Relaxed structures: P42/mnm CoGa3(100) on F-43m CuI(110)

2 cells of CoGa3(100) on 3 of CuI(110), with [010] along [001]; the film is strained by −0.1% and −2.9% in the plane and +1.3% along its normal. The learned potential PET-MAD placed the film on the substrate, for up to three pairs of terminations. DFT then relaxed up to 6 Å on each side of the interface, with the rest of the substrate held and the rest of the film rigid, and the same atoms of each slab alone.

The interface (16 Co, 27 Cu, 48 Ga and 27 I atoms), relaxed in r2SCAN+rVV10:
118
Lattice="0 5.9851 0 -12.6964 0 0 0 0 44.8" pbc="T T F"
I -10.597 1.431 7.016
I -6.365 1.431 7.016
I -2.132 1.431 7.016
Cu -8.482 0.667 8.207
Cu -4.25 0.667 8.207
Cu -0.018 0.667 8.207
Cu -10.559 2.717 9.198
Cu -6.327 2.717 9.198
Cu -2.095 2.717 9.198
I -12.683 4.346 9.33
I -8.451 4.346 9.33
I -4.219 4.346 9.33
Cu -12.69 5.941 11.331
Cu -8.458 5.941 11.331
Cu -4.226 5.941 11.331
I -10.576 1.448 11.453
I -6.344 1.448 11.453
I -2.112 1.448 11.453
Cu -10.58 2.993 13.527
Cu -6.348 2.993 13.527
Cu -2.116 2.993 13.527
I -8.464 4.489 13.527
I -4.232 4.489 13.527
I 0 4.489 13.527
Cu -8.464 0 15.643
Cu -4.232 0 15.643
Cu 0 0 15.643
I -10.58 1.496 15.643
I -6.348 1.496 15.643
I -2.116 1.496 15.643
Cu -10.58 2.993 17.76
Cu -6.348 2.993 17.76
Cu -2.116 2.993 17.76
I -8.464 4.489 17.76
I -4.232 4.489 17.76
I 0 4.489 17.76
Cu -8.41 0.063 19.829
Cu -0.06 0.062 19.829
I -10.584 1.447 19.801
I -6.287 1.494 19.884
I -2.183 1.494 19.883
Cu -4.235 5.859 19.984
I -12.665 4.429 21.873
I -8.508 4.428 21.872
Cu -10.588 2.903 21.958
Cu -6.369 2.976 22.068
Cu -2.107 2.977 22.066
I -4.239 4.455 22.189
I -10.592 1.327 23.873
I -6.57 1.217 23.968
I -1.912 1.217 23.966
Cu -7.377 4.261 24.199
Cu -1.106 4.264 24.199
Cu -4.244 0.078 24.914
Co -7.322 2.624 26.04
Co -1.167 2.625 26.038
Ga -12.125 4.196 25.977
Ga -9.061 4.199 25.969
Ga -5.795 4.326 26.111
Ga -2.697 4.328 26.1
Ga -12.096 1.163 26.719
Ga -9.087 1.161 26.726
Ga -5.722 1.319 27.142
Ga -2.763 1.314 27.141
Co -10.592 5.372 27.228
Co -4.244 5.465 27.31
Ga -7.531 3.229 28.223
Ga -0.986 3.237 28.221
Ga -10.585 3.271 28.167
Ga -4.234 3.387 28.305
Co -10.584 1.238 29.132
Ga -12.143 5.468 29.083
Ga -9.032 5.469 29.081
Ga -5.806 5.476 29.149
Ga -2.673 5.48 29.148
Co -4.237 1.303 29.193
Ga -12.213 2.429 30.328
Ga -5.911 2.442 30.332
Co -7.429 4.294 30.308
Co -1.053 4.294 30.307
Ga -8.992 2.448 30.362
Ga -2.6 2.461 30.367
Ga -10.583 0.388 31.303
Ga -7.407 0.385 31.296
Ga -4.235 0.388 31.303
Ga -1.059 0.385 31.296
Co -7.422 2.456 32.28
Co -1.074 2.456 32.28
Ga -12.213 4.261 32.25
Ga -8.921 4.323 32.264
Ga -5.865 4.261 32.25
Ga -2.573 4.323 32.264
Co -10.595 5.461 33.434
Co -4.246 5.461 33.434
Ga -12.112 1.319 33.475
Ga -9.016 1.252 33.51
Ga -5.764 1.319 33.475
Ga -2.668 1.252 33.51
Ga -10.542 3.406 34.434
Ga -7.433 3.393 34.384
Ga -4.194 3.406 34.434
Ga -1.085 3.393 34.384
Co -10.588 1.331 35.368
Co -4.24 1.331 35.368
Ga -12.092 5.443 35.419
Ga -5.744 5.443 35.419
Ga -9.121 5.502 35.661
Ga -2.773 5.502 35.661
Co -7.411 4.208 36.468
Co -1.063 4.208 36.468
Ga -12.24 2.487 36.66
Ga -8.942 2.473 36.651
Ga -5.892 2.487 36.66
Ga -2.594 2.473 36.651
Ga -7.092 0.145 37.724
Ga -0.744 0.145 37.724
Ga -10.74 0.358 37.797
Ga -4.392 0.358 37.797

The strained slab of P42/mnm CoGa3(100) alone (16 Co and 48 Ga atoms), relaxed in r2SCAN+rVV10:
64
Lattice="0 5.9851 0 -12.6964 0 0 0 0 25.6" pbc="T T F"
Ga -12.196 4.19 6.936
Ga -8.997 4.192 6.928
Ga -5.848 4.19 6.937
Ga -2.648 4.192 6.927
Co -7.423 2.553 7.018
Co -1.074 2.553 7.017
Ga -12.091 1.104 7.694
Ga -9.1 1.103 7.698
Ga -5.742 1.105 7.695
Ga -2.751 1.103 7.697
Co -10.596 5.33 8.132
Co -4.248 5.33 8.132
Ga -10.588 3.221 9.055
Ga -4.239 3.221 9.055
Ga -7.44 3.099 9.17
Ga -1.091 3.099 9.17
Co -10.588 1.185 10.019
Co -4.24 1.185 10.019
Ga -12.146 5.393 9.994
Ga -9.04 5.393 9.992
Ga -5.798 5.393 9.994
Ga -2.691 5.394 9.992
Ga -12.216 2.368 11.225
Ga -5.867 2.368 11.225
Co -7.42 4.229 11.207
Co -1.072 4.229 11.207
Ga -8.999 2.388 11.26
Ga -2.65 2.388 11.26
Ga -10.589 0.327 12.185
Ga -7.413 0.324 12.178
Ga -4.241 0.327 12.185
Ga -1.065 0.324 12.178
Ga -12.219 4.2 13.132
Ga -5.871 4.2 13.132
Ga -8.927 4.263 13.146
Ga -2.579 4.263 13.146
Co -7.428 2.395 13.162
Co -1.08 2.395 13.162
Co -10.601 5.4 14.316
Co -4.252 5.4 14.316
Ga -9.022 1.191 14.392
Ga -2.674 1.191 14.392
Ga -12.118 1.259 14.357
Ga -5.77 1.259 14.357
Ga -10.548 3.345 15.315
Ga -7.439 3.332 15.266
Ga -4.2 3.345 15.315
Ga -1.091 3.332 15.266
Co -10.594 1.27 16.25
Co -4.246 1.27 16.25
Ga -12.098 5.382 16.3
Ga -5.75 5.382 16.3
Ga -9.127 5.441 16.543
Ga -2.779 5.441 16.543
Co -7.417 4.147 17.35
Co -1.069 4.147 17.35
Ga -12.246 2.426 17.542
Ga -8.948 2.413 17.532
Ga -5.898 2.426 17.542
Ga -2.6 2.413 17.532
Ga -7.098 0.084 18.605
Ga -0.75 0.084 18.605
Ga -10.746 0.297 18.679
Ga -4.398 0.297 18.679

The interface (16 Co, 27 Cu, 48 Ga and 27 I atoms), relaxed in r2SCAN+rVV10:
118
Lattice="0 5.9851 0 -12.6964 0 0 0 0 44.8" pbc="T T F"
I -10.597 1.431 6.965
I -6.365 1.431 6.965
I -2.132 1.431 6.965
Cu -8.482 0.667 8.156
Cu -4.25 0.667 8.156
Cu -0.018 0.667 8.156
Cu -10.559 2.717 9.147
Cu -6.327 2.717 9.147
Cu -2.095 2.717 9.147
I -12.683 4.346 9.279
I -8.451 4.346 9.279
I -4.219 4.346 9.279
Cu -12.69 5.941 11.28
Cu -8.458 5.941 11.28
Cu -4.226 5.941 11.28
I -10.576 1.448 11.402
I -6.344 1.448 11.402
I -2.112 1.448 11.402
Cu -10.58 2.993 13.476
Cu -6.348 2.993 13.476
Cu -2.116 2.993 13.476
I -8.464 4.489 13.476
I -4.232 4.489 13.476
I 0 4.489 13.476
Cu -8.464 0 15.592
Cu -4.232 0 15.592
Cu 0 0 15.592
I -10.58 1.496 15.592
I -6.348 1.496 15.592
I -2.116 1.496 15.592
Cu -10.58 2.993 17.709
Cu -6.348 2.993 17.709
Cu -2.116 2.993 17.709
I -8.464 4.489 17.709
I -4.232 4.489 17.709
I 0 4.489 17.709
I -2.063 1.44 19.717
Cu -4.235 0.054 19.788
I -10.546 1.489 19.846
I -6.383 1.464 19.796
Cu -12.625 5.93 19.877
Cu -8.478 5.871 19.93
Cu -2.053 3.084 21.688
I -4.218 4.476 21.845
Cu -6.36 3.013 21.858
Cu -10.527 2.977 21.981
I -12.646 4.502 22.035
I -8.437 4.482 22.106
I -2.186 1.423 23.665
I -6.115 1.521 23.984
I -10.633 1.376 24.064
Cu -4.154 5.621 24.259
Cu -0.155 5.948 24.47
Cu -8.382 1.096 25.508
Ga -3.235 3.847 25.623
Ga -0.623 4.278 26.008
Ga -8.069 4.58 25.959
Ga -5.537 5.093 26.185
Ga -0.476 1.022 27.042
Ga -3.558 1.095 27.218
Ga -10.075 1.179 27.298
Co -2.008 2.827 27.31
Ga -6.914 1.243 27.413
Co -8.513 2.88 27.428
Ga -10.232 4.273 27.962
Co -5.248 0.002 28.446
Ga -3.65 4.176 28.403
Co -11.642 0.019 28.542
Ga -6.804 4.093 28.459
Ga -0.509 4.177 28.569
Ga -11.629 2.11 29.438
Ga -5.132 2.075 29.442
Ga -2.05 2.031 29.472
Ga -8.589 2.185 29.554
Ga -6.752 0.028 30.402
Co -5.271 4.138 30.414
Ga -10.053 5.874 30.367
Ga -3.683 5.907 30.387
Ga -0.425 0.022 30.462
Co -11.654 4.142 30.464
Co -8.456 1.094 31.594
Co -2.112 1.123 31.625
Ga -6.899 2.935 31.608
Ga -3.659 2.943 31.641
Ga -0.576 2.956 31.641
Ga -10.04 2.936 31.673
Ga -11.629 5.011 32.595
Ga -8.453 5.014 32.588
Ga -5.281 5.011 32.595
Ga -2.105 5.014 32.588
Ga -6.909 1.104 33.537
Ga -0.561 1.104 33.537
Ga -9.979 1.086 33.559
Ga -3.63 1.086 33.559
Co -8.454 2.948 33.553
Co -2.106 2.948 33.553
Co -11.63 5.913 34.707
Co -5.282 5.913 34.707
Ga -10.047 4.155 34.788
Ga -6.858 4.153 34.789
Ga -3.699 4.155 34.788
Ga -0.51 4.153 34.789
Ga -8.447 1.91 35.641
Ga -2.099 1.91 35.641
Ga -11.624 1.943 35.732
Ga -5.276 1.943 35.732
Co -11.623 4.078 36.613
Co -5.274 4.078 36.613
Ga -10.111 5.81 37.125
Ga -6.784 5.817 37.116
Ga -3.763 5.81 37.125
Ga -0.436 5.817 37.116
Co -8.449 1.317 37.758
Co -2.1 1.317 37.758
Ga -10.028 2.952 37.849
Ga -3.68 2.952 37.849
Ga -6.871 2.95 37.851
Ga -0.523 2.95 37.851

The strained slab of P42/mnm CoGa3(100) alone (16 Co and 48 Ga atoms), relaxed in r2SCAN+rVV10:
64
Lattice="0 5.9851 0 -12.6964 0 0 0 0 25.6" pbc="T T F"
Ga -6.96 3.819 6.866
Ga -12.286 4.672 6.852
Ga -2.185 4.803 7.032
Ga -4.731 5.016 7.138
Ga -0.657 1.087 8.142
Ga -3.66 1.222 8.237
Ga -10.06 1.275 8.232
Co -8.393 2.817 8.307
Ga -6.979 1.068 8.36
Co -2.128 2.906 8.412
Ga -10.111 4.32 8.716
Co -11.6 0.01 9.417
Ga -0.43 4.133 9.407
Ga -3.778 4.096 9.496
Ga -6.898 4.179 9.514
Co -5.292 5.969 9.456
Ga -11.597 2.095 10.398
Ga -5.327 2.049 10.475
Ga -2.056 2.05 10.481
Ga -8.624 2.238 10.509
Ga -10.007 5.807 11.253
Ga -0.417 0.017 11.395
Co -11.692 4.141 11.41
Co -5.303 4.124 11.43
Ga -6.845 5.977 11.406
Ga -3.803 5.976 11.41
Co -8.518 1.108 12.571
Co -2.128 1.103 12.585
Ga -10.074 2.946 12.634
Ga -6.958 2.943 12.601
Ga -3.684 2.93 12.617
Ga -0.585 2.95 12.619
Ga -11.662 5.011 13.568
Ga -8.486 5.015 13.562
Ga -5.313 5.011 13.568
Ga -2.137 5.015 13.562
Ga -10.011 1.086 14.533
Ga -6.942 1.104 14.511
Ga -3.663 1.086 14.533
Ga -0.594 1.104 14.511
Co -8.486 2.949 14.526
Co -2.138 2.949 14.526
Co -11.663 5.913 15.68
Co -5.315 5.913 15.68
Ga -10.079 4.156 15.761
Ga -6.891 4.154 15.762
Ga -3.731 4.156 15.761
Ga -0.543 4.154 15.762
Ga -8.479 1.911 16.614
Ga -2.131 1.911 16.614
Ga -11.657 1.944 16.706
Ga -5.309 1.944 16.706
Co -11.655 4.079 17.586
Co -5.307 4.079 17.586
Ga -10.143 5.81 18.099
Ga -6.817 5.818 18.09
Ga -3.795 5.81 18.099
Ga -0.469 5.818 18.09
Co -8.481 1.317 18.732
Co -2.133 1.317 18.732
Ga -10.061 2.952 18.822
Ga -6.903 2.95 18.824
Ga -3.712 2.952 18.822
Ga -0.555 2.95 18.824

The interface (16 Co, 27 Cu, 48 Ga and 27 I atoms), relaxed in r2SCAN+rVV10:
118
Lattice="0 5.9851 0 -12.6964 0 0 0 0 44.8" pbc="T T F"
I -10.597 1.431 6.872
I -6.365 1.431 6.872
I -2.132 1.431 6.872
Cu -8.482 0.667 8.063
Cu -4.25 0.667 8.063
Cu -0.018 0.667 8.063
Cu -10.559 2.717 9.055
Cu -6.327 2.717 9.055
Cu -2.095 2.717 9.055
I -12.683 4.346 9.187
I -8.451 4.346 9.187
I -4.219 4.346 9.187
Cu -12.69 5.941 11.188
Cu -8.458 5.941 11.188
Cu -4.226 5.941 11.188
I -10.576 1.448 11.31
I -6.344 1.448 11.31
I -2.112 1.448 11.31
Cu -10.58 2.993 13.384
Cu -6.348 2.993 13.384
Cu -2.116 2.993 13.384
I -8.464 4.489 13.384
I -4.232 4.489 13.384
I 0 4.489 13.384
Cu -8.464 0 15.5
Cu -4.232 0 15.5
Cu 0 0 15.5
I -10.58 1.496 15.5
I -6.348 1.496 15.5
I -2.116 1.496 15.5
Cu -10.58 2.993 17.616
Cu -6.348 2.993 17.616
Cu -2.116 2.993 17.616
I -8.464 4.489 17.616
I -4.232 4.489 17.616
I 0 4.489 17.616
Cu -8.449 0.03 19.701
Cu -4.221 0.002 19.735
I -10.586 1.486 19.666
Cu -0.017 5.982 19.736
I -6.335 1.507 19.75
I -2.114 1.505 19.759
Cu -10.546 3.15 21.631
I -4.238 4.4 21.798
Cu -2.057 2.947 21.939
Cu -6.436 2.979 21.882
I -0.026 4.538 21.883
I -8.421 4.603 21.858
I -10.534 1.545 23.667
I -2.052 1.321 24.076
I -6.402 1.562 24.118
Cu -3.787 5.096 24.31
Cu -12.354 5.55 24.358
Cu -8.656 5.619 24.368
Ga -10.482 4.014 24.944
Ga -4.157 2.929 25.338
Ga -5.528 4.879 26.326
Co -7.238 0.394 26.371
Co -1.018 0.384 26.386
Ga -12.337 4.511 26.521
Ga -8.611 4.513 26.5
Ga -2.588 4.724 26.47
Ga -11.992 1.77 27.142
Ga -8.961 1.753 27.193
Ga -5.686 1.654 27.549
Ga -2.604 1.629 27.552
Co -10.473 3.51 27.6
Co -4.144 3.414 27.66
Ga -10.472 5.663 28.378
Ga -4.16 5.518 28.648
Ga -7.36 5.699 28.565
Ga -0.852 5.772 28.596
Ga -12.029 3.449 29.445
Co -10.478 1.671 29.489
Ga -5.705 3.435 29.508
Ga -2.577 3.449 29.512
Ga -8.941 3.458 29.459
Co -4.128 1.616 29.58
Ga -12.065 0.477 30.705
Ga -8.881 0.472 30.687
Ga -5.797 0.488 30.705
Ga -2.481 0.47 30.713
Co -7.327 4.63 30.664
Co -0.937 4.627 30.657
Ga -10.482 2.549 31.666
Ga -4.133 2.549 31.666
Ga -7.306 2.553 31.659
Ga -0.957 2.553 31.659
Co -7.307 0.481 32.614
Co -0.959 0.481 32.614
Ga -12.114 4.624 32.605
Ga -8.828 4.607 32.626
Ga -5.766 4.624 32.605
Ga -2.48 4.607 32.626
Ga -12.049 1.665 33.841
Ga -8.913 1.665 33.841
Ga -5.701 1.665 33.841
Ga -2.564 1.665 33.841
Co -10.482 3.458 33.795
Co -4.133 3.458 33.795
Ga -7.3 5.476 34.72
Ga -0.951 5.476 34.72
Ga -10.48 5.506 34.778
Ga -4.131 5.506 34.778
Co -10.48 1.6 35.673
Co -4.131 1.6 35.673
Ga -11.914 3.437 35.988
Ga -9.046 3.428 36.005
Ga -5.566 3.437 35.988
Ga -2.697 3.428 36.005
Co -7.307 4.736 36.837
Co -0.959 4.736 36.837
Ga -12.123 0.513 36.961
Ga -8.842 0.511 36.956
Ga -5.775 0.513 36.961
Ga -2.494 0.511 36.956
Ga -7.287 2.708 37.954
Ga -0.939 2.708 37.954

The strained slab of P42/mnm CoGa3(100) alone (16 Co and 48 Ga atoms), relaxed in r2SCAN+rVV10:
64
Lattice="0 5.9851 0 -12.6964 0 0 0 0 25.6" pbc="T T F"
Ga -7.666 2.404 6.424
Ga -1.329 2.398 6.419
Ga -8.771 4.656 7.489
Ga -2.421 4.653 7.486
Co -7.316 0.488 7.64
Co -0.968 0.487 7.639
Ga -12.093 4.797 7.561
Ga -5.746 4.796 7.561
Ga -11.927 1.854 8.268
Ga -5.577 1.851 8.274
Ga -9.082 1.722 8.534
Ga -2.733 1.721 8.536
Co -10.489 3.61 8.754
Co -4.14 3.61 8.754
Ga -10.496 5.676 9.675
Ga -4.146 5.675 9.675
Ga -7.308 5.774 9.758
Ga -0.96 5.773 9.757
Co -10.468 1.733 10.649
Co -4.12 1.733 10.648
Ga -12.042 3.5 10.593
Ga -8.944 3.549 10.611
Ga -5.693 3.501 10.593
Ga -2.596 3.548 10.611
Co -7.303 4.672 11.817
Co -0.955 4.672 11.816
Ga -12.091 0.534 11.85
Ga -8.881 0.52 11.873
Ga -5.743 0.534 11.85
Ga -2.533 0.52 11.873
Ga -10.481 2.597 12.809
Ga -7.305 2.6 12.802
Ga -4.133 2.597 12.809
Ga -0.957 2.6 12.802
Ga -12.113 4.671 13.748
Ga -5.765 4.671 13.748
Co -7.306 0.528 13.757
Co -0.958 0.528 13.757
Ga -8.827 4.654 13.769
Ga -2.479 4.654 13.769
Co -10.481 3.505 14.938
Co -4.133 3.505 14.938
Ga -12.048 1.712 14.984
Ga -8.912 1.712 14.983
Ga -5.7 1.712 14.984
Ga -2.564 1.712 14.983
Ga -7.299 5.523 15.863
Ga -0.95 5.523 15.863
Ga -10.479 5.553 15.92
Ga -4.13 5.553 15.92
Co -10.479 1.648 16.816
Co -4.131 1.648 16.816
Ga -11.913 3.485 17.131
Ga -9.045 3.475 17.148
Ga -5.565 3.485 17.131
Ga -2.696 3.475 17.148
Co -7.306 4.783 17.98
Co -0.958 4.783 17.98
Ga -12.122 0.56 18.104
Ga -8.841 0.558 18.099
Ga -5.774 0.56 18.104
Ga -2.493 0.558 18.099
Ga -7.286 2.755 19.097
Ga -0.938 2.755 19.097
